Relaxed structures: amorphous SiO2/HfO2 with an oxide layer of 75% Yb and 25% P

Each slab has the added oxide between SiO2 below and HfO2 above. Learned potentials melted, quenched and relaxed it. DFT then relaxed only its middle, for up to 12 steps.

A slab (Hf24O110P2Si24Yb6), relaxed in r2SCAN:
166
Lattice="10.5 0 0 0 10.5 0 0 0 30" pbc="T T F"
O 8.393 4.509 5.443
O 8.244 7.063 5.433
O 7.973 9.884 5.518
O 0.347 5.81 5.654
O 7.394 2.097 5.785
O 5.726 4.216 5.918
O 3.001 4.612 5.947
Si 9.213 5.822 5.969
O 9.852 1.128 6.121
Si 7.237 3.66 6.222
Si 8.248 0.815 6.294
Si 8.273 8.459 6.274
O 0.649 3.451 6.365
Si 1.443 4.853 6.458
O 4.195 2.248 6.554
Si 4.308 3.884 6.641
O 9.821 8.393 6.711
Si 0.405 1.994 7.002
O 1.873 1.411 7.252
O 1.326 9.439 7.521
Si 3.43 1.327 7.642
O 9.158 5.789 7.596
O 7.431 8.527 7.69
O 3.8 10.243 7.746
O 7.784 0.582 7.848
O 7.485 3.846 7.835
O 1.698 5.361 7.988
Si 0.031 8.687 8.114
O 4.382 4.26 8.245
O 3.086 7.684 8.309
O 10.147 2.132 8.397
Si 2.68 9.255 8.369
Si 8.338 4.94 8.693
Si 7.905 9.722 8.728
Si 1.965 6.646 8.927
O 0.535 7.417 8.984
O 3.798 1.893 9.114
O 9.495 9.501 9.058
O 9.722 4.416 9.455
Si 4.384 3.31 9.602
Si 9.848 2.856 9.837
O 7.347 5.255 9.895
O 2.52 9.661 9.911
O 5.89 3.014 10.119
O 7.016 9.7 10.053
O 2.229 6.377 10.499
O 0.599 2.356 10.733
O 8.384 2.78 10.685
Si 7.103 3.834 10.748
O 3.602 3.796 10.935
O 6.376 7.434 11.306
Si 6.352 9.085 11.425
Si 3.173 9.749 11.393
O 4.797 9.657 11.443
O 2.53 0.667 11.911
Si 1.145 1.52 12.023
Si 2.15 6.923 12.047
O 6.613 4.628 12.096
O 2.565 8.476 12.186
Si 6.964 6.263 12.289
O 8.603 6.36 12.333
O 10.429 0.773 12.682
O 0.658 6.819 12.729
O 7.25 9.517 12.699
O 3.229 5.966 12.784
Hf 3.473 4.052 12.868
O 1.697 2.804 13.004
O 10.271 4.503 13.377
Si 9.835 6.09 13.359
O 6.304 6.543 13.72
Yb 9.011 10.174 13.716
O 4.555 2.817 14
Si 0.917 3.713 14.177
O 2.245 4.472 14.681
O 0.37 9.334 14.847
O 9.286 6.429 14.853
Hf 6.96 7.587 15.227
O 2.927 9.481 15.207
O 8.925 1.085 15.366
O 8.297 8.992 15.402
P 4.551 2.304 15.476
O 0.276 3.002 15.453
O 5.308 1.005 15.619
P 1.605 8.917 15.658
O 1.63 7.41 15.996
O 3.133 2.168 16.052
Si 9.444 2.381 16.155
O 5.134 3.499 16.295
O 5.458 8.271 16.258
O 8.412 3.566 16.53
O 7.096 6.303 16.712
Yb 9.629 9.864 16.821
Yb 2.812 4.247 16.853
Yb 9.215 5.854 16.929
Yb 4.187 10.043 16.902
O 1.314 9.514 17.105
O 10.055 1.7 17.543
O 0.817 5.383 17.665
O 4.127 5.638 17.782
Yb 6.613 3.4 17.865
Hf 5.598 7.167 18.026
O 9.954 7.884 17.987
O 3.496 8.107 18.041
Hf 1.554 7.521 18.166
O 5.322 1.59 18.406
O 8.23 10.007 18.406
O 5.554 9.225 18.63
O 3.112 0.166 18.867
O 2.884 3.431 18.902
O 8.988 4.692 18.912
O 7.535 7.279 19.021
O 6.204 5.097 19.102
O 7.672 2.094 19.274
Hf 9.579 1.906 19.434
Hf 6.628 0.24 19.461
Hf 0.439 5 19.645
Hf 3.836 1.792 19.707
O 2.158 5.98 19.718
Hf 8.851 8.562 19.748
Hf 4.033 5.097 19.782
Hf 3.682 8.96 19.914
O 10.24 0.174 20.042
O 1.737 8.475 19.959
O 4.818 7.045 20.18
Hf 7.733 5.667 20.273
O 0.34 3.147 20.414
O 4.974 3.367 20.406
O 9.945 6.6 20.41
O 4.918 0.064 20.672
O 7.612 9.842 20.91
O 7.387 7.296 21.511
O 8.845 4.59 21.745
O 9.573 8.667 21.702
O 3.787 5.094 21.924
Hf 10.212 0.124 21.998
O 6.418 1.712 22.033
O 6.315 5.159 22.043
O 3.854 8.564 22.048
O 3.804 1.714 22.084
O 9.125 1.817 22.061
Hf 0.363 7.183 22.25
O 1.033 5.187 22.267
Hf 5.294 3.441 22.419
Hf 5.4 6.974 22.45
Hf 10.462 3.385 22.526
O 1.104 1.528 22.591
Hf 5.201 0.153 22.762
O 1.126 9.131 22.797
Hf 7.976 8.395 23.121
O 6 8.922 23.251
Hf 7.887 5.087 23.445
O 9.279 6.82 23.457
Hf 7.754 1.774 23.598
Hf 2.58 5.19 23.569
O 8.714 10.295 23.56
Hf 2.68 1.91 23.73
Hf 2.82 8.536 23.706
O 6.648 3.526 23.928
O 6.849 6.761 23.947
O 3.927 3.511 23.96
O 4.005 6.802 23.969
O 1.551 6.945 24.011
O 9.123 3.444 24.079
O 1.449 3.52 24.132
O 3.381 10.491 24.155
O 6.138 0.831 24.337

A slab (Hf24O110P2Si24Yb6), relaxed in r2SCAN:
166
Lattice="10.5 0 0 0 10.5 0 0 0 29" pbc="T T F"
O 4.413 2.258 5.05
O 3.94 5.146 5.1
O 2.058 3.404 5.238
O 4.41 7.723 5.354
O 5.436 10.142 5.441
O 2.868 0.084 5.51
O 1.858 6.798 5.509
Si 3.628 3.621 5.583
O 9.622 7.086 5.558
O 0.536 1.276 5.747
O 7.02 7.79 5.715
Si 4.308 0.776 5.798
Si 3.434 6.524 5.835
O 0.703 9.109 5.928
Si 5.616 8.594 6.005
O 10.113 3.799 6.079
Si 0.883 2.815 6.168
O 7.891 5.193 6.188
Si 0.564 7.515 6.186
Si 1.424 10.497 6.247
Si 8.194 6.815 6.309
O 8.135 2.381 6.9
Si 8.693 3.921 6.852
O 3.928 3.719 7.172
O 4.317 1.161 7.39
O 3.536 6.479 7.445
O 5.439 8.671 7.621
O 1.507 2.741 7.684
O 0.491 7.145 7.782
O 1.609 0.13 7.869
O 6.822 0.281 7.918
O 8.406 7.182 7.89
Si 4.563 2.6 8.127
Si 7.302 1.797 8.184
O 6.127 2.892 8.225
O 8.848 4.271 8.413
Si 1.221 1.483 8.671
Si 9.74 7.282 8.828
Si 6.03 9.64 8.772
O 10.173 1.532 8.965
Si 3.978 6.282 8.959
O 5.429 5.533 9.148
O 4.721 10.387 9.543
O 7.821 1.752 9.721
O 4.14 2.49 9.668
O 2.866 5.413 9.761
O 4.19 7.65 9.841
O 9.731 8.606 9.786
O 9.711 6.023 9.935
O 2.133 1.157 9.996
Si 8.951 4.581 9.988
O 6.627 8.818 10.01
Si 3.744 0.996 10.23
Si 9.324 1.731 10.326
O 7.45 4.641 10.65
Si 6.01 5.324 10.663
O 9.619 3.297 10.779
Si 5.427 8.061 10.844
O 9.629 0.448 11.23
Si 10.025 9.313 11.294
Si 3.004 5.124 11.358
O 6.153 6.748 11.427
O 4.771 4.606 11.502
O 1.116 9.179 11.538
O 4.104 0.999 11.815
O 2.369 3.779 11.897
O 4.713 8.919 11.998
O 2.814 6.419 12.248
Yb 2.655 8.437 12.567
O 9.227 8.713 12.563
Yb 4.062 2.944 12.718
O 7.208 0.161 13.18
Hf 5.366 10.425 13.328
O 5.1 1.716 14.212
O 3.05 9.858 14.197
Yb 8.234 9.212 14.325
O 3.839 4.128 14.504
O 5.887 8.867 14.488
O 4.27 6.625 15.044
O 1.029 1.072 15.107
O 8.808 2.295 15.292
Si 2.301 0.126 15.412
O 8.647 4.839 15.456
P 3.689 5.297 15.487
O 9.229 7.374 15.646
O 9.623 9.935 15.913
Yb 4.879 2.549 16.07
P 8.398 3.469 16.149
O 2.327 5.483 16.12
O 3.318 1.119 16.237
Si 8.279 6.264 16.246
Hf 5.444 8.034 16.198
O 6.681 6.388 16.268
Hf 10.105 1.168 16.504
O 6.933 3.44 16.582
O 4.479 4.651 16.703
O 7.142 9.026 16.739
O 1.951 9.543 16.66
Yb 0.089 8.318 17.102
O 9.405 3.438 17.342
O 4.76 9.524 17.383
O 8.515 6.001 17.886
O 8.265 1.016 17.956
O 1.071 1.165 18.002
O 5.103 1.394 18.033
O 1.024 6.495 18.049
O 4.59 6.866 17.965
Hf 3.16 0.148 18.14
Yb 6.138 5.141 18.219
Hf 6.628 10.268 18.165
Hf 2.884 5.51 18.297
Hf 10.259 5.057 18.685
O 9.34 8.667 18.696
O 1.581 4.015 18.754
O 4.328 4.146 19.061
O 6.841 3.457 19.381
O 6.518 8.806 19.529
O 3.322 9.268 19.529
Hf 8.359 2.119 19.68
Hf 1.08 2.247 19.706
Hf 8.228 7.504 19.725
Hf 5.061 2.483 19.75
Hf 4.617 7.831 19.762
O 3.073 1.483 19.854
O 9.89 3.472 19.87
O 6.498 6.303 20.035
O 3.193 6.364 20.1
O 6.605 0.992 20.152
O 10.035 1.007 20.218
O 9.742 6.19 20.189
O 1.282 2.23 21.797
O 4.784 2.228 21.794
O 8.284 2.228 21.795
O 1.283 7.481 21.804
O 4.782 7.479 21.799
O 8.288 7.478 21.802
O 1.285 4.955 21.997
O 4.784 4.954 21.995
O 8.287 4.953 21.994
O 1.286 10.203 21.994
O 4.786 10.202 21.991
O 8.289 10.201 21.994
Hf 3.036 0.817 22.279
Hf 6.538 0.816 22.279
Hf 10.037 0.817 22.281
Hf 3.035 6.069 22.287
Hf 6.536 6.066 22.285
Hf 10.036 6.069 22.288
Hf 1.284 3.481 23.383
Hf 4.785 3.479 23.38
Hf 8.285 3.479 23.381
Hf 1.285 8.733 23.387
Hf 4.786 8.732 23.383
Hf 8.287 8.731 23.385
O 6.535 2.187 23.748
O 3.037 2.186 23.75
O 10.033 2.185 23.753
O 3.034 4.627 23.81
O 6.535 4.627 23.808
O 10.035 4.626 23.81
O 3.041 7.438 23.759
O 6.533 7.438 23.754
O 10.033 7.436 23.763
O 3.035 9.88 23.807
O 6.537 9.879 23.806
O 10.038 9.878 23.81

A slab (Hf24O110P2Si24Yb6), relaxed in r2SCAN:
166
Lattice="10.5 0 0 0 10.5 0 0 0 29" pbc="T T F"
O 0.461 9.756 5.027
O 0.655 1.933 5.133
O 9.621 7.134 5.222
O 3.019 0.403 5.46
O 9.746 4.379 5.526
Si 1.363 0.512 5.636
Si 9.87 8.713 5.721
O 8.379 9.39 5.711
Si 10.28 2.947 6.117
O 5.738 10.232 6.14
Si 9.252 5.818 6.17
Si 4.124 10.233 6.517
O 7.651 5.815 6.576
O 3.642 8.702 6.578
O 8.962 2.128 6.655
O 4.944 6.432 6.654
Si 7.14 9.61 6.768
O 2.16 6.698 7.117
O 0.056 8.493 7.174
O 1.25 0.537 7.253
Si 3.674 7.267 7.289
O 0.745 3.134 7.433
Si 6.43 6.566 7.368
O 6.796 8.162 7.431
O 10.139 5.967 7.526
Si 0.728 7.141 7.769
O 7.773 0.113 7.881
O 4.055 0.388 8.011
Si 8.644 1.46 8.107
Si 0.999 1.764 8.29
O 10.05 1.344 8.924
O 6.143 5.999 8.89
O 3.961 7.389 8.884
O 7.627 2.417 8.986
O 2.29 1.929 9.232
O 1.222 7.43 9.291
Si 3.786 1.264 9.364
O 4.952 2.391 9.517
Si 2.715 7.224 9.933
O 7.302 8.158 9.938
Si 6.475 2.131 10.118
Si 6.749 6.717 10.244
O 6.493 0.627 10.604
O 3.72 0.373 10.738
O 2.571 5.916 10.914
O 7.992 5.921 11.022
O 3.018 8.416 10.963
Yb 7.825 9.703 11.144
O 6.687 3.123 11.438
O 5.604 6.724 11.395
O 9.209 0.835 11.532
O 0.02 5.7 11.522
Si 9.21 6.568 11.836
O 9.413 8.179 11.826
Si 1.495 5.813 12.158
Si 3.508 0.533 12.325
Si 2.841 8.248 12.529
O 2.922 1.918 12.703
O 1.457 7.422 12.849
O 6.49 8.97 12.768
P 9.493 1.343 12.934
Si 5.277 6.433 12.936
Si 6.935 3.061 13.022
O 4.924 4.932 13.149
O 2.669 9.767 13.054
O 4.942 0.335 13.206
O 10.407 2.456 13.163
O 1.908 4.864 13.315
O 3.994 7.409 13.281
O 7.966 1.81 13.473
O 9.073 6.504 13.548
Yb 3.493 3.581 13.711
O 7.728 4.34 13.669
O 9.742 0.046 13.771
Yb 10.218 8.582 13.787
P 5.802 9.748 13.85
O 5.753 2.721 14.079
O 6.516 6.703 14.128
Si 7.873 5.749 14.375
O 6.899 10.208 14.828
O 4.959 8.972 14.905
Yb 6.866 1.665 15.574
O 3.2 3.057 15.727
O 1.125 8.31 15.696
O 9.029 8.436 15.783
O 8.129 5.858 15.978
Yb 6.77 8.091 16.052
Yb 3.26 8.608 16.202
O 2.214 0.514 16.347
O 4.868 0.979 16.395
O 8.679 1.139 16.393
Si 3.372 1.667 16.396
O 4.898 7.134 16.748
Si 10.351 8.415 16.677
O 10.296 7.194 17.837
O 10.438 9.659 17.776
O 2.663 7.383 17.948
O 6.81 9.733 17.873
O 6.754 4.577 17.953
O 10.39 4.645 18.016
O 6.8 1.811 18.093
O 3.306 1.895 18.101
O 3.342 4.801 18.135
Hf 8.535 5.643 18.087
O 7.079 7.13 18.079
O 3.51 9.768 18.081
Hf 8.623 0.647 18.179
Hf 5.153 5.805 18.206
O 10.456 1.699 18.273
Hf 1.601 0.522 18.367
Hf 5.208 0.462 18.438
Hf 1.562 5.72 18.449
Hf 6.827 3.186 19.585
Hf 10.319 3.178 19.6
Hf 3.373 3.254 19.647
O 8.562 4.281 19.649
Hf 3.333 8.4 19.588
Hf 6.941 8.441 19.584
Hf 10.308 8.368 19.65
O 8.661 9.524 19.682
O 5.114 4.268 19.843
O 1.557 9.508 19.762
O 1.587 4.265 19.877
O 4.993 6.977 19.869
O 5.188 9.485 19.873
O 5.07 1.733 20.038
O 8.575 1.802 20.017
O 8.719 6.951 19.989
O 1.722 1.733 20.062
O 1.481 6.935 20.074
O 3.35 2.874 21.687
O 6.852 2.876 21.688
O 10.353 2.873 21.69
O 3.353 8.125 21.685
O 6.855 8.126 21.684
O 10.355 8.126 21.683
O 3.352 0.347 21.88
O 6.854 0.35 21.882
O 10.352 0.346 21.884
O 3.353 5.598 21.883
O 6.85 5.598 21.882
O 10.35 5.598 21.884
Hf 1.602 1.462 22.172
Hf 5.103 1.462 22.169
Hf 8.604 1.463 22.173
Hf 1.601 6.712 22.168
Hf 5.102 6.713 22.169
Hf 8.6 6.712 22.17
Hf 3.352 4.125 23.272
Hf 6.849 4.125 23.272
Hf 10.351 4.125 23.274
Hf 3.352 9.376 23.27
Hf 6.853 9.376 23.27
Hf 10.352 9.373 23.271
O 1.602 2.83 23.644
O 5.101 2.829 23.642
O 8.603 2.831 23.645
O 1.601 8.08 23.639
O 5.104 8.081 23.64
O 8.602 8.081 23.641
O 1.603 0.021 23.697
O 5.101 0.022 23.694
O 8.601 0.022 23.699
O 1.601 5.271 23.695
O 5.101 5.271 23.697
O 8.598 5.271 23.698

A slab (Hf24O110P2Si24Yb6), relaxed in r2SCAN:
166
Lattice="10.5 0 0 0 10.5 0 0 0 30" pbc="T T F"
O 3.448 8.718 5.436
O 0.634 7.739 5.591
O 6.03 9.548 5.566
O 8.596 8.468 5.925
O 4.009 0.845 6.033
Si 4.506 9.771 6.148
O 7.993 0.663 6.198
Si 2.166 7.961 6.162
O 9.42 3.087 6.316
Si 7.485 9.611 6.339
O 9.349 5.873 6.408
O 2.666 6.396 6.388
O 3.148 3.468 6.5
Si 9.773 7.464 6.481
O 10.472 0.589 6.582
Si 9.185 1.55 6.876
Si 3.411 1.947 7.095
Si 9.834 4.478 7.122
Si 2.521 4.906 7.097
O 0.948 4.583 7.27
O 1.863 9.152 7.277
Si 1.078 0.036 7.638
O 4.611 9.432 7.745
O 2.069 1.305 7.754
O 7.209 9.273 7.902
O 10.144 7.732 8.057
O 4.399 2.02 8.393
O 8.902 1.745 8.476
O 3.348 5.159 8.454
O 9.188 4.302 8.61
Si 5.838 8.989 8.7
O 0.243 10.16 8.978
O 5.655 7.423 9.088
Si 10.363 8.611 9.418
Si 9.066 2.987 9.536
Si 4.242 2.023 10.019
Si 3.329 4.883 10.025
O 5.912 9.818 10.116
O 9.037 8.222 10.284
O 10.431 2.834 10.368
O 3.342 3.314 10.395
O 1.126 8.221 10.377
O 1.933 5.487 10.493
Si 5.828 6.643 10.495
O 3.524 0.71 10.649
O 4.679 5.544 10.603
O 7.359 6.154 10.587
O 7.913 3.184 10.653
O 5.654 2.111 10.806
O 9.946 5.886 11.312
Si 8.672 6.928 11.25
Si 5.645 9.326 11.622
Si 6.735 2.887 11.703
O 5.466 7.756 11.676
Si 0.971 5.57 11.783
O 1.334 1.333 11.867
Si 0.413 2.63 11.891
Si 1.36 8.38 11.987
Si 2.741 0.591 12.105
O 2.558 9.453 12.264
O 1.096 4.045 12.431
O 5.963 4.149 12.403
O 1.581 6.866 12.586
O 8.208 7.388 12.682
O 10.495 8.933 12.651
O 5.591 10.269 12.818
O 9.786 2.264 12.962
O 7.247 2.1 13.072
O 3.439 1.359 13.323
O 3.839 4.466 13.629
O 8.387 4.398 13.806
P 5.327 4.613 13.776
Si 8.59 2.828 13.892
O 5.812 5.989 14.098
Si 9.947 8.946 14.175
O 8.366 9.573 14.227
Yb 5.285 1.365 14.343
Yb 7.891 6.349 14.463
Yb 2.285 3.589 14.855
O 5.803 3.612 14.895
O 9.889 7.505 14.907
O 0.849 5.007 15.014
O 0.309 10.029 14.968
O 8.833 2.239 15.393
O 6.4 10.494 15.507
P 7.585 9.599 15.569
O 1.399 1.96 15.975
O 4.051 2.104 15.965
O 7.244 8.136 15.986
Hf 10.342 0.844 16.39
O 8.613 5.615 16.352
Hf 0.026 6.079 16.361
O 3.017 4.482 16.743
O 8.571 9.997 16.699
Hf 4.99 3.688 17.02
Yb 8.572 3.623 17.218
Hf 2.807 1.423 17.482
O 5.677 5.435 17.73
O 0.069 4.629 17.822
O 10.09 7.479 17.842
O 1.085 10.465 17.77
O 9.631 1.94 17.927
O 6.644 2.792 17.882
Hf 8.215 8.089 17.926
O 3.975 10.496 17.891
O 3.962 2.898 18.503
Hf 2.307 4.339 18.611
O 1.57 2.482 18.811
O 1.616 6.248 18.884
O 6.729 9.225 18.886
O 7.781 6.652 19.226
O 9.25 9.266 19.325
O 8.556 3.817 19.495
Hf 0.799 9.501 19.52
Yb 9.952 5.922 19.587
Hf 5.836 5.952 19.592
O 2.7 8.792 19.626
Yb 4.69 9.666 19.56
O 3.749 5.393 19.711
Hf 10.271 2.482 19.759
Hf 6.92 2.648 19.894
O 8.472 1.36 20.215
Hf 7.781 10.075 20.327
Hf 2.663 6.938 20.367
O 5.022 7.636 20.444
O 0.481 0.676 20.524
O 5.938 0.766 20.479
O 0.509 4.266 20.519
O 5.94 4.237 20.555
O 0.538 7.685 20.597
O 7.055 2.546 22.17
O 1.805 2.557 22.169
O 1.808 6.045 22.164
O 7.057 6.049 22.167
O 1.807 9.548 22.168
O 7.058 9.543 22.169
O 4.53 2.546 22.363
O 9.778 2.551 22.36
O 4.532 6.046 22.36
O 9.781 6.049 22.357
O 4.532 9.545 22.36
O 9.783 9.551 22.362
Hf 0.399 4.3 22.65
Hf 0.399 7.797 22.648
Hf 0.396 0.802 22.652
Hf 5.646 0.795 22.653
Hf 5.647 4.297 22.652
Hf 5.65 7.795 22.653
Hf 3.063 6.045 23.748
Hf 3.062 2.548 23.751
Hf 8.312 2.548 23.753
Hf 8.315 6.046 23.75
Hf 3.063 9.545 23.75
Hf 8.313 9.546 23.751
O 1.769 0.803 24.122
O 7.019 0.797 24.123
O 1.77 4.303 24.125
O 7.021 4.3 24.123
O 1.771 7.797 24.119
O 7.022 7.798 24.126
O 4.209 0.794 24.175
O 9.46 0.799 24.178
O 4.212 4.296 24.176
O 9.463 4.298 24.176
O 4.212 7.795 24.176
O 9.463 7.796 24.172

A slab (Hf24O110P2Si24Yb6), relaxed in r2SCAN:
166
Lattice="10.5 0 0 0 10.5 0 0 0 29" pbc="T T F"
O 6.463 9.793 5.048
O 0.962 0.732 5.102
O 8.982 10.395 5.109
O 3.79 0.089 5.33
O 8.366 7.775 5.286
O 9.45 2.54 5.35
O 7.145 3.904 5.429
Si 7.912 9.303 5.627
Si 9.97 1.032 5.709
O 9.337 5.275 5.659
O 4.889 5.607 5.732
O 4.597 8.189 5.777
Si 5.062 9.721 5.886
Si 2.286 0.317 5.966
O 4.737 3.018 5.972
Si 8.681 3.822 5.997
Si 5.747 4.28 6.164
Si 9.066 6.73 6.341
Si 4.341 6.861 6.637
O 0.046 7.358 6.671
O 1.889 9.407 6.677
O 2.49 1.681 6.839
O 2.732 6.909 6.983
Si 3.699 2.698 7.162
Si 1.471 7.931 7.235
O 9.979 0.842 7.325
O 7.829 9.237 7.261
O 5.452 10.163 7.425
O 8.748 3.639 7.617
O 8.011 6.479 7.601
O 3.157 4.156 7.702
O 6.177 4.528 7.715
O 5.326 6.929 7.947
O 0.675 4.201 8.341
Si 6.609 5.971 8.321
Si 6.807 9.943 8.316
O 4.516 2.015 8.381
O 7.69 0.745 8.758
Si 9.322 0.762 8.794
Si 9.758 3.605 8.865
O 1.21 8.153 8.864
Si 2.173 4.033 9.024
O 9.789 2.129 9.53
O 9.377 7.257 9.509
O 9.861 9.936 9.526
O 2.314 2.502 9.613
O 6.232 9.262 9.655
Si 3.813 1.83 9.834
Si 10.431 8.454 9.828
O 7.045 6.017 9.898
O 9.241 4.589 10.021
O 3.894 0.223 10.086
O 2.598 5.041 10.238
Si 8.654 6.045 10.265
Si 5.138 9.875 10.726
O 4.476 2.605 11.047
O 4.421 8.597 11.384
O 10.484 8.347 11.458
Si 3.29 5.343 11.71
O 5.944 0.269 11.79
O 4.892 5.355 11.876
O 8.764 6.278 11.875
O 2.781 6.816 12.232
Si 9.345 7.77 12.497
O 7.84 8.421 12.527
Yb 5.529 2.263 12.737
Si 3.718 8.042 12.725
O 2.651 4.294 12.839
Yb 6.587 6.231 12.772
O 7.116 3.978 13.048
O 7.725 1.625 13.314
O 9.578 3.319 13.451
O 2.819 9.119 13.534
Yb 7.011 10.063 13.63
O 0.591 0.175 13.726
O 5.032 7.678 13.651
P 8.127 3.051 13.767
O 9.931 7.551 13.939
Yb 0.775 2.217 14.154
O 5.298 0.676 14.267
Si 3.208 4.295 14.394
O 4.293 3.059 14.45
Si 1.854 10.024 14.454
O 3.809 5.657 14.936
O 6.982 6.434 14.957
O 2.59 0.86 15.072
O 1.89 3.808 15.242
O 7.834 3.127 15.283
O 7.913 9.368 15.452
Hf 5.205 6.93 15.66
Yb 8.914 7.331 15.726
Hf 4.413 1.45 15.807
O 1.458 9.11 15.771
O 10.35 2.354 16.04
O 10.141 5.713 16.352
O 5.332 8.741 16.41
O 6.341 1.045 16.707
Hf 0.569 4.17 16.809
Hf 8.534 2.115 16.902
O 4.627 3.043 17.238
Hf 6.936 9.542 17.16
P 1.318 8.819 17.27
O 10.418 8.198 17.428
O 4.882 6.131 17.463
O 8.831 0.308 17.715
O 2.437 7.851 17.667
O 3.896 0.667 17.818
O 7.938 7.816 17.845
O 9.402 3.676 18.054
O 2.061 4.423 18.193
O 1.389 10.036 18.18
Hf 4.273 4.645 18.416
Hf 5.455 1.731 18.622
O 7.429 2.242 18.636
O 6.506 10.423 19.135
Hf 9.421 7.489 19.176
O 5.993 4.097 19.319
Hf 2.671 0.558 19.475
O 0.811 6.861 19.601
Hf 8.333 0.492 19.652
O 1.333 1.959 19.664
Hf 7.955 3.941 19.661
Hf 2.66 7.396 19.67
Yb 1.13 3.886 20.049
O 4.091 1.999 20.099
O 3.633 5.715 20.105
O 8.982 5.654 20.064
O 3.392 9.207 20.146
O 9.219 9.219 20.135
O 9.112 2.311 20.29
O 2.512 0.458 21.809
O 7.765 0.464 21.794
O 2.513 3.947 21.815
O 7.765 3.96 21.795
O 2.515 7.446 21.808
O 7.767 7.458 21.792
O 5.036 0.46 21.992
O 10.29 0.46 22.004
O 5.038 3.958 21.998
O 10.291 3.958 22.007
O 5.039 7.456 21.988
O 10.293 7.46 21.999
Hf 3.918 2.208 22.294
Hf 9.175 2.21 22.286
Hf 3.92 5.706 22.293
Hf 9.176 5.71 22.282
Hf 3.922 9.206 22.285
Hf 9.177 9.21 22.283
Hf 1.258 0.456 23.395
Hf 6.506 0.46 23.377
Hf 1.256 3.955 23.399
Hf 6.51 3.96 23.38
Hf 1.258 7.455 23.393
Hf 6.509 7.459 23.374
O 7.797 5.714 23.746
O 7.796 9.21 23.744
O 0.106 2.207 23.823
O 2.549 2.2 23.773
O 5.357 2.21 23.814
O 7.796 2.213 23.752
O 0.105 5.71 23.82
O 2.548 5.704 23.767
O 5.358 5.713 23.814
O 0.106 9.207 23.821
O 2.549 9.201 23.756
O 5.358 9.21 23.807
